Relaxed structures from a DFT study of the gas-phase ligand exchange TaBr5 + Al(C2H5)3 → Ta(C2H5)Br4 + Al(C2H5)2Br

They can include metastable forms and fragments. Learned potentials proposed many of the starting structures.

A free molecule (4 Br, 2 C, 5 H and 1 Ta atoms, singlet), relaxed in ωB97X-D3(BJ):
12
pbc="F F F"
Ta 1.305 -0.448 -0.342
Br 0.262 -2.65 -0.704
Br 2.014 1.875 0.071
Br 3.199 -1.382 0.822
Br 1.246 -0.014 -2.74
C -0.399 0.005 0.866
H -0.116 0.73 1.643
H -0.754 -0.91 1.36
C -1.474 0.585 -0.067
H -1.132 1.508 -0.562
H -1.767 -0.134 -0.85
H -2.383 0.836 0.503

The products' complex (1 Al, 5 Br, 6 C, 15 H and 1 Ta atoms, singlet), relaxed in ωB97X-D3(BJ):
28
pbc="F F F"
Ta -1.361 -1.225 2.058
Br 1.283 -0.805 1.835
Br -1.355 0.709 3.605
Br -1.475 0.793 0.252
Br -3.752 -1.511 1.943
Br -0.808 -2.965 3.644
Al 0.938 0.719 -0.047
C 1.66 2.454 0.455
H 2.764 2.371 0.445
H 1.42 3.166 -0.358
C 1.182 3.011 1.803
H 1.433 2.33 2.633
H 1.631 3.991 2.035
H 0.088 3.137 1.822
C 1.325 -0.236 -1.702
H 2.425 -0.293 -1.808
H 0.981 -1.282 -1.648
C 0.718 0.462 -2.93
H 1.077 1.501 -3.027
H -0.382 0.512 -2.865
H 0.963 -0.052 -3.874
C -1.121 -2.359 0.239
H -1.491 -3.275 0.758
H -0.053 -2.548 0.051
C -1.878 -2.184 -1.072
H -1.796 -3.09 -1.695
H -1.471 -1.345 -1.652
H -2.946 -1.983 -0.901

The reactants' complex (1 Al, 5 Br, 6 C, 15 H and 1 Ta atoms, singlet), relaxed in ωB97X-D3(BJ):
28
pbc="F F F"
Ta 0.594 -1.934 2.044
Br 0.555 -2.663 4.329
Br -1.633 -2.939 1.678
Br -0.58 0.334 2.287
Br 1.698 -3.756 0.892
Br 2.733 -0.768 2.446
Al -0.408 0.936 -0.288
C -2.28 1.014 -0.858
H -2.288 1.298 -1.929
H -2.779 1.855 -0.342
C -3.081 -0.279 -0.656
H -4.117 -0.204 -1.029
H -3.14 -0.553 0.41
H -2.616 -1.135 -1.174
C 0.493 -0.847 -0.419
H 1.362 -0.717 0.265
H -0.294 -1.526 -0.022
C 0.994 -1.405 -1.749
H 1.462 -2.399 -1.659
H 1.738 -0.725 -2.194
H 0.161 -1.492 -2.465
C 0.743 2.52 -0.297
H 0.206 3.354 0.193
H 0.854 2.841 -1.351
C 2.127 2.339 0.341
H 2.752 3.246 0.274
H 2.695 1.522 -0.138
H 2.047 2.08 1.41
